Relaxed structures from a DFT study of CH3CH(CH3)N adsorbed on Si-terminated NiSi2(111)

They can include metastable forms and reference structures, such as a clean host or a free molecule. Learned potentials proposed many of the starting structures, and made any amorphous part.

A slab (C3H7NNi36Si72), relaxed in rev-vdW-DF2 with the first 54 atoms held:
119
Lattice="11.5344 0 0 -5.7672 9.9891 0 0 0 27.5" pbc="T T F"
Si 0 2.22 6
Si 3.845 2.22 6
Si 7.69 2.22 6
Si -1.922 5.55 6
Si 1.922 5.55 6
Si 5.767 5.55 6
Si -3.845 8.879 6
Si 0 8.879 6
Si 3.845 8.879 6
Ni 1.922 1.11 6.785
Ni 5.767 1.11 6.785
Ni 9.612 1.11 6.785
Ni 0 4.44 6.785
Ni 3.845 4.44 6.785
Ni 7.69 4.44 6.785
Ni -1.922 7.769 6.785
Ni 1.922 7.769 6.785
Ni 5.767 7.769 6.785
Si 0 0 7.57
Si 3.845 0 7.57
Si 7.69 0 7.57
Si -1.922 3.33 7.57
Si 1.922 3.33 7.57
Si 5.767 3.33 7.57
Si -3.845 6.659 7.57
Si 0 6.659 7.57
Si 3.845 6.659 7.57
Si 1.922 1.11 9.139
Si 5.767 1.11 9.139
Si 9.612 1.11 9.139
Si 0 4.44 9.139
Si 3.845 4.44 9.139
Si 7.69 4.44 9.139
Si -1.922 7.769 9.139
Si 1.922 7.769 9.139
Si 5.767 7.769 9.139
Ni 0 0 9.924
Ni 3.845 0 9.924
Ni 7.69 0 9.924
Ni -1.922 3.33 9.924
Ni 1.922 3.33 9.924
Ni 5.767 3.33 9.924
Ni -3.845 6.659 9.924
Ni 0 6.659 9.924
Ni 3.845 6.659 9.924
Si 0 2.22 10.709
Si 3.845 2.22 10.709
Si 7.69 2.22 10.709
Si -1.922 5.55 10.709
Si 1.922 5.55 10.709
Si 5.767 5.55 10.709
Si -3.845 8.879 10.709
Si 0 8.879 10.709
Si 3.845 8.879 10.709
Si -1.889 3.316 12.275
Si 1.95 3.313 12.276
Si 5.803 3.317 12.269
Si -3.804 6.645 12.276
Si 0.028 6.64 12.275
Si 3.87 6.644 12.274
Si -5.736 9.973 12.272
Si -1.887 9.973 12.267
Si 1.958 9.971 12.271
Ni 3.888 2.201 13.041
Ni 0.028 2.205 13.062
Ni 7.724 2.202 13.056
Ni -1.88 5.527 13.082
Ni 1.944 5.528 13.072
Ni 5.801 5.54 13.054
Ni -3.806 8.868 13.066
Ni 0.034 8.862 13.056
Ni 3.881 8.86 13.068
Si 5.809 1.085 13.847
Si 3.879 4.423 13.837
Si 7.721 4.423 13.847
Si 1.961 1.103 13.855
Si 9.653 1.091 13.857
Si 0.032 4.414 13.92
Si 1.958 7.746 13.86
Si -1.883 7.753 13.863
Si 5.81 7.756 13.86
Si 0.055 2.198 15.446
Si 3.962 2.163 15.407
Si 7.751 2.197 15.427
Si 1.966 5.513 15.447
Si 5.806 5.539 15.437
Si 0.06 8.841 15.434
Si -1.869 5.531 15.472
Si 3.907 8.842 15.451
Si -3.793 8.879 15.454
Ni 3.897 4.394 16.127
Ni 7.717 4.424 16.142
Ni 2.001 1.127 16.157
Ni 5.861 1.063 16.157
Ni 9.674 1.074 16.155
Ni 0.013 4.418 16.243
Ni 1.987 7.725 16.16
Ni -1.873 7.762 16.164
Ni 5.825 7.756 16.166
Si 3.902 0.004 16.9
Si 5.8 3.296 16.887
Si 9.592 3.284 16.891
Si -3.796 6.642 16.882
Si 3.907 6.614 16.928
Si 0.06 6.672 16.942
Si 1.994 9.947 16.866
Si -5.688 9.982 16.921
Si 2.049 3.318 16.971
N 1.01 4.082 18.059
H -0.201 2.696 19.117
C 0.418 3.602 19.303
H -1.303 4.944 19.254
H 2.156 2.393 19.831
C -0.476 4.671 19.928
H 0.111 5.58 20.135
C 1.548 3.206 20.26
H 2.205 4.07 20.447
H -0.912 4.308 20.871
H 1.138 2.86 21.221

A slab (C3H7NNi36Si72), relaxed in rev-vdW-DF2 with the first 54 atoms held:
119
Lattice="11.5344 0 0 -5.7672 9.9891 0 0 0 27.5" pbc="T T F"
Si 0 2.22 6
Si 3.845 2.22 6
Si 7.69 2.22 6
Si -1.922 5.55 6
Si 1.922 5.55 6
Si 5.767 5.55 6
Si -3.845 8.879 6
Si 0 8.879 6
Si 3.845 8.879 6
Ni 1.922 1.11 6.785
Ni 5.767 1.11 6.785
Ni 9.612 1.11 6.785
Ni 0 4.44 6.785
Ni 3.845 4.44 6.785
Ni 7.69 4.44 6.785
Ni -1.922 7.769 6.785
Ni 1.922 7.769 6.785
Ni 5.767 7.769 6.785
Si 0 0 7.57
Si 3.845 0 7.57
Si 7.69 0 7.57
Si -1.922 3.33 7.57
Si 1.922 3.33 7.57
Si 5.767 3.33 7.57
Si -3.845 6.659 7.57
Si 0 6.659 7.57
Si 3.845 6.659 7.57
Si 1.922 1.11 9.139
Si 5.767 1.11 9.139
Si 9.612 1.11 9.139
Si 0 4.44 9.139
Si 3.845 4.44 9.139
Si 7.69 4.44 9.139
Si -1.922 7.769 9.139
Si 1.922 7.769 9.139
Si 5.767 7.769 9.139
Ni 0 0 9.924
Ni 3.845 0 9.924
Ni 7.69 0 9.924
Ni -1.922 3.33 9.924
Ni 1.922 3.33 9.924
Ni 5.767 3.33 9.924
Ni -3.845 6.659 9.924
Ni 0 6.659 9.924
Ni 3.845 6.659 9.924
Si 0 2.22 10.709
Si 3.845 2.22 10.709
Si 7.69 2.22 10.709
Si -1.922 5.55 10.709
Si 1.922 5.55 10.709
Si 5.767 5.55 10.709
Si -3.845 8.879 10.709
Si 0 8.879 10.709
Si 3.845 8.879 10.709
Si -1.892 3.336 12.278
Si 1.935 3.319 12.274
Si 5.796 3.312 12.265
Si -3.794 6.628 12.279
Si 0.042 6.65 12.269
Si 3.881 6.641 12.273
Si -5.744 9.965 12.277
Si -1.895 9.954 12.274
Si 1.957 9.976 12.273
Ni 3.866 2.196 13.037
Ni 0.01 2.206 13.052
Ni 7.715 2.215 13.058
Ni 1.958 5.537 13.055
Ni 5.81 5.518 13.059
Ni -1.849 5.551 13.122
Ni -3.815 8.836 13.05
Ni 0.041 8.864 13.052
Ni 3.871 8.855 13.065
Si 1.929 1.073 13.789
Si 5.8 1.09 13.847
Si 9.633 1.095 13.849
Si 3.88 4.42 13.844
Si 0.069 4.406 13.934
Si 7.748 4.433 13.867
Si 1.944 7.742 13.872
Si 5.804 7.736 13.851
Si -1.878 7.783 13.927
Si 0.017 2.208 15.447
Si 3.887 2.186 15.35
Si 7.72 2.226 15.442
Si 1.994 5.538 15.444
Si 5.842 5.486 15.441
Si -3.791 8.805 15.448
Si 0.076 8.859 15.449
Si 3.898 8.851 15.432
Si -1.81 5.552 15.524
Ni 1.871 1.016 16.021
Ni 9.61 1.101 16.143
Ni 3.911 4.373 16.145
Ni 5.809 7.685 16.145
Ni 5.792 1.112 16.151
Ni 7.794 4.437 16.172
Ni 2 7.754 16.172
Ni 0.136 4.39 16.266
Ni -1.841 7.811 16.254
Si -1.842 3.306 16.923
Si 5.848 3.32 16.923
Si 0.086 6.65 16.946
Si 3.892 6.59 16.875
Si -3.775 6.652 16.925
Si 5.713 9.904 16.859
Si 1.937 9.979 16.878
Si 2.185 3.096 17.044
Si 3.816 0.281 17.075
N 2.659 1.502 17.923
H -4.025 9.091 18.979
H 0.982 1.488 19.208
C 2.061 1.247 19.27
C -3.565 9.782 19.704
H -2.504 9.505 19.823
H 2.573 3.245 19.986
H 3.805 2.003 20.322
C 2.722 2.193 20.274
H -4.065 9.632 20.673
H 2.295 2.045 21.277

A slab (C3H7NNi36Si72), relaxed in rev-vdW-DF2 with the first 54 atoms held:
119
Lattice="11.5344 0 0 -5.7672 9.9891 0 0 0 27.5" pbc="T T F"
Si 0 2.22 6
Si 3.845 2.22 6
Si 7.69 2.22 6
Si -1.922 5.55 6
Si 1.922 5.55 6
Si 5.767 5.55 6
Si -3.845 8.879 6
Si 0 8.879 6
Si 3.845 8.879 6
Ni 1.922 1.11 6.785
Ni 5.767 1.11 6.785
Ni 9.612 1.11 6.785
Ni 0 4.44 6.785
Ni 3.845 4.44 6.785
Ni 7.69 4.44 6.785
Ni -1.922 7.769 6.785
Ni 1.922 7.769 6.785
Ni 5.767 7.769 6.785
Si 0 0 7.57
Si 3.845 0 7.57
Si 7.69 0 7.57
Si -1.922 3.33 7.57
Si 1.922 3.33 7.57
Si 5.767 3.33 7.57
Si -3.845 6.659 7.57
Si 0 6.659 7.57
Si 3.845 6.659 7.57
Si 1.922 1.11 9.139
Si 5.767 1.11 9.139
Si 9.612 1.11 9.139
Si 0 4.44 9.139
Si 3.845 4.44 9.139
Si 7.69 4.44 9.139
Si -1.922 7.769 9.139
Si 1.922 7.769 9.139
Si 5.767 7.769 9.139
Ni 0 0 9.924
Ni 3.845 0 9.924
Ni 7.69 0 9.924
Ni -1.922 3.33 9.924
Ni 1.922 3.33 9.924
Ni 5.767 3.33 9.924
Ni -3.845 6.659 9.924
Ni 0 6.659 9.924
Ni 3.845 6.659 9.924
Si 0 2.22 10.709
Si 3.845 2.22 10.709
Si 7.69 2.22 10.709
Si -1.922 5.55 10.709
Si 1.922 5.55 10.709
Si 5.767 5.55 10.709
Si -3.845 8.879 10.709
Si 0 8.879 10.709
Si 3.845 8.879 10.709
Si -1.893 3.313 12.265
Si 1.951 3.306 12.273
Si 5.8 3.307 12.273
Si 3.874 6.628 12.269
Si -3.829 6.653 12.274
Si 0.044 6.652 12.274
Si -1.891 9.981 12.277
Si 1.975 9.96 12.279
Si 5.776 9.959 12.278
Ni -1.891 5.543 13.037
Ni 0.016 2.199 13.058
Ni 3.879 2.209 13.066
Ni 7.738 2.198 13.059
Ni 1.956 5.521 13.052
Ni 5.795 5.524 13.055
Ni 3.879 8.815 13.122
Ni -3.828 8.877 13.051
Ni 0.051 8.875 13.05
Si 1.945 1.098 13.849
Si 0.033 4.42 13.847
Si 7.724 4.418 13.843
Si -1.887 7.781 13.789
Si 5.814 1.094 13.851
Si 9.646 1.062 13.867
Si 3.879 4.434 13.872
Si 1.932 7.723 13.928
Si 5.83 7.725 13.934
Si -1.873 5.529 15.35
Si 0.008 2.189 15.442
Si 3.894 2.186 15.433
Si 7.781 2.185 15.441
Si 1.976 5.494 15.449
Si 5.811 5.492 15.444
Si -3.828 8.87 15.446
Si 0.089 8.869 15.449
Si 3.897 8.779 15.524
Ni -1.869 7.86 16.021
Ni 1.928 1.115 16.143
Ni 5.859 1.115 16.145
Ni 7.779 4.414 16.144
Ni 9.665 1.02 16.172
Ni 0.01 4.417 16.151
Ni 3.895 4.379 16.172
Ni 1.926 7.678 16.254
Ni 5.877 7.675 16.266
Si 3.89 0.088 16.86
Si -1.875 3.264 16.923
Si 1.937 3.322 16.877
Si 5.85 3.323 16.876
Si 3.895 6.589 16.946
Si -5.708 9.93 16.923
Si 1.963 9.932 16.926
Si -3.515 6.547 17.042
Si -0.261 6.542 17.076
N -1.897 6.931 17.922
H -0.29 8.934 18.991
H -2.731 8.378 19.217
C -1.977 7.569 19.272
C -0.65 8.179 19.708
H 0.126 7.404 19.814
H -3.442 6.114 19.981
H -1.746 5.674 20.311
C -2.458 6.514 20.269
H -0.77 8.674 20.684
H -2.544 6.95 21.276

A slab (C3H7NNi36Si72), relaxed in rev-vdW-DF2 with the first 54 atoms held:
119
Lattice="11.5344 0 0 -5.7672 9.9891 0 0 0 27.5" pbc="T T F"
Si 0 2.22 6
Si 3.845 2.22 6
Si 7.69 2.22 6
Si -1.922 5.55 6
Si 1.922 5.55 6
Si 5.767 5.55 6
Si -3.845 8.879 6
Si 0 8.879 6
Si 3.845 8.879 6
Ni 1.922 1.11 6.785
Ni 5.767 1.11 6.785
Ni 9.612 1.11 6.785
Ni 0 4.44 6.785
Ni 3.845 4.44 6.785
Ni 7.69 4.44 6.785
Ni -1.922 7.769 6.785
Ni 1.922 7.769 6.785
Ni 5.767 7.769 6.785
Si 0 0 7.57
Si 3.845 0 7.57
Si 7.69 0 7.57
Si -1.922 3.33 7.57
Si 1.922 3.33 7.57
Si 5.767 3.33 7.57
Si -3.845 6.659 7.57
Si 0 6.659 7.57
Si 3.845 6.659 7.57
Si 1.922 1.11 9.139
Si 5.767 1.11 9.139
Si 9.612 1.11 9.139
Si 0 4.44 9.139
Si 3.845 4.44 9.139
Si 7.69 4.44 9.139
Si -1.922 7.769 9.139
Si 1.922 7.769 9.139
Si 5.767 7.769 9.139
Ni 0 0 9.924
Ni 3.845 0 9.924
Ni 7.69 0 9.924
Ni -1.922 3.33 9.924
Ni 1.922 3.33 9.924
Ni 5.767 3.33 9.924
Ni -3.845 6.659 9.924
Ni 0 6.659 9.924
Ni 3.845 6.659 9.924
Si 0 2.22 10.709
Si 3.845 2.22 10.709
Si 7.69 2.22 10.709
Si -1.922 5.55 10.709
Si 1.922 5.55 10.709
Si 5.767 5.55 10.709
Si -3.845 8.879 10.709
Si 0 8.879 10.709
Si 3.845 8.879 10.709
Si -1.883 3.31 12.276
Si 1.951 3.317 12.278
Si 5.806 3.313 12.272
Si -3.814 6.642 12.272
Si 0.033 6.641 12.267
Si 3.88 6.647 12.271
Si -5.735 9.977 12.276
Si -1.894 9.974 12.269
Si 1.958 9.973 12.277
Ni 0.025 8.857 13.039
Ni 0.033 2.201 13.084
Ni 3.883 2.205 13.057
Ni 7.737 2.201 13.065
Ni -1.887 5.531 13.059
Ni 1.958 5.543 13.067
Ni 5.801 5.531 13.066
Ni -3.812 8.861 13.06
Ni 3.885 8.868 13.062
Si 5.811 1.09 13.84
Si -1.889 7.748 13.848
Si 1.966 1.093 13.852
Si 9.657 1.089 13.913
Si 0.038 4.427 13.86
Si 3.878 4.423 13.859
Si 7.728 4.417 13.858
Si 1.96 7.768 13.86
Si 5.799 7.752 13.856
Si 3.921 2.207 15.44
Si 7.762 2.185 15.44
Si -1.869 5.511 15.438
Si 5.818 5.515 15.447
Si -0.002 8.825 15.403
Si -3.792 8.859 15.434
Si 3.904 8.862 15.447
Si 0.063 2.204 15.472
Si 1.985 5.553 15.452
Ni 2.01 1.094 16.15
Ni 5.836 1.061 16.133
Ni 9.717 1.092 16.229
Ni 0.069 4.437 16.163
Ni 3.902 4.425 16.166
Ni 7.737 4.399 16.159
Ni -1.9 7.723 16.159
Ni 5.822 7.736 16.154
Ni 1.961 7.791 16.165
Si -1.87 3.345 16.939
Si 1.988 3.314 16.88
Si 5.817 3.285 16.922
Si -3.805 6.62 16.865
Si 3.885 6.648 16.913
Si 0.058 6.668 16.896
Si -5.642 9.946 16.904
Si -1.841 9.955 16.889
Si 1.915 9.971 17.011
N 8.732 0.783 18.036
H 4.479 8.809 19.242
C 9.205 0.731 19.41
H 10.145 1.313 19.459
H 2.81 8.687 19.859
C 3.729 9.295 19.886
H 7.994 2.45 19.979
H 7.219 0.875 20.284
C 8.176 1.42 20.316
H 4.113 9.299 20.918
H 8.529 1.442 21.358

A slab (C3H7NNi36Si72), relaxed in rev-vdW-DF2 with the first 54 atoms held:
119
Lattice="11.5344 0 0 -5.7672 9.9891 0 0 0 27.5" pbc="T T F"
Si 0 2.22 6
Si 3.845 2.22 6
Si 7.69 2.22 6
Si -1.922 5.55 6
Si 1.922 5.55 6
Si 5.767 5.55 6
Si -3.845 8.879 6
Si 0 8.879 6
Si 3.845 8.879 6
Ni 1.922 1.11 6.785
Ni 5.767 1.11 6.785
Ni 9.612 1.11 6.785
Ni 0 4.44 6.785
Ni 3.845 4.44 6.785
Ni 7.69 4.44 6.785
Ni -1.922 7.769 6.785
Ni 1.922 7.769 6.785
Ni 5.767 7.769 6.785
Si 0 0 7.57
Si 3.845 0 7.57
Si 7.69 0 7.57
Si -1.922 3.33 7.57
Si 1.922 3.33 7.57
Si 5.767 3.33 7.57
Si -3.845 6.659 7.57
Si 0 6.659 7.57
Si 3.845 6.659 7.57
Si 1.922 1.11 9.139
Si 5.767 1.11 9.139
Si 9.612 1.11 9.139
Si 0 4.44 9.139
Si 3.845 4.44 9.139
Si 7.69 4.44 9.139
Si -1.922 7.769 9.139
Si 1.922 7.769 9.139
Si 5.767 7.769 9.139
Ni 0 0 9.924
Ni 3.845 0 9.924
Ni 7.69 0 9.924
Ni -1.922 3.33 9.924
Ni 1.922 3.33 9.924
Ni 5.767 3.33 9.924
Ni -3.845 6.659 9.924
Ni 0 6.659 9.924
Ni 3.845 6.659 9.924
Si 0 2.22 10.709
Si 3.845 2.22 10.709
Si 7.69 2.22 10.709
Si -1.922 5.55 10.709
Si 1.922 5.55 10.709
Si 5.767 5.55 10.709
Si -3.845 8.879 10.709
Si 0 8.879 10.709
Si 3.845 8.879 10.709
Si -1.906 3.323 12.274
Si 1.965 3.323 12.274
Si 5.796 3.298 12.268
Si 3.894 6.631 12.279
Si 7.7 6.628 12.278
Si 0.031 6.651 12.277
Si -5.737 9.974 12.266
Si -1.895 9.965 12.272
Si 1.956 9.967 12.271
Ni 0.031 2.216 13.042
Ni 3.879 2.192 13.052
Ni 7.718 2.194 13.052
Ni -1.904 5.545 13.054
Ni 1.969 5.543 13.056
Ni 5.799 5.486 13.118
Ni -3.829 8.856 13.057
Ni 0.034 8.87 13.061
Ni 3.893 8.858 13.059
Si 1.956 1.089 13.843
Si 9.645 1.089 13.846
Si 0.033 4.452 13.803
Si -1.898 7.757 13.848
Si 1.968 7.755 13.848
Si 5.802 1.105 13.871
Si 3.854 4.393 13.926
Si 7.75 4.395 13.928
Si 5.801 7.72 13.866
Si 0.05 2.203 15.353
Si 3.9 2.162 15.447
Si 7.737 2.162 15.443
Si -3.835 8.844 15.441
Si 3.939 8.845 15.441
Si 0.051 8.853 15.423
Si 5.817 5.45 15.519
Si -1.91 5.539 15.451
Si 2.013 5.54 15.453
Ni 0.051 4.544 16.046
Ni 1.935 1.081 16.143
Ni 9.704 1.082 16.146
Ni -1.912 7.776 16.14
Ni 2.017 7.778 16.141
Ni 5.82 1.05 16.172
Ni 5.82 7.677 16.171
Ni 3.846 4.345 16.251
Ni 7.791 4.346 16.251
Si 0.051 6.759 16.844
Si 5.818 3.26 16.942
Si -3.784 6.599 16.924
Si 3.885 6.6 16.927
Si -5.716 9.918 16.921
Si -1.905 9.98 16.877
Si 2.006 9.982 16.874
Si -1.571 3.206 17.059
Si 1.667 3.206 17.061
N 0.047 3.57 17.951
H -1.299 5.76 19.105
H 1.365 5.779 19.117
C 0.044 4.062 19.364
H -2.13 4.242 19.538
H 2.215 4.266 19.534
C -1.222 4.841 19.709
C 1.3 4.853 19.713
H 0.047 3.137 19.975
H -1.204 5.131 20.771
H 1.282 5.133 20.777
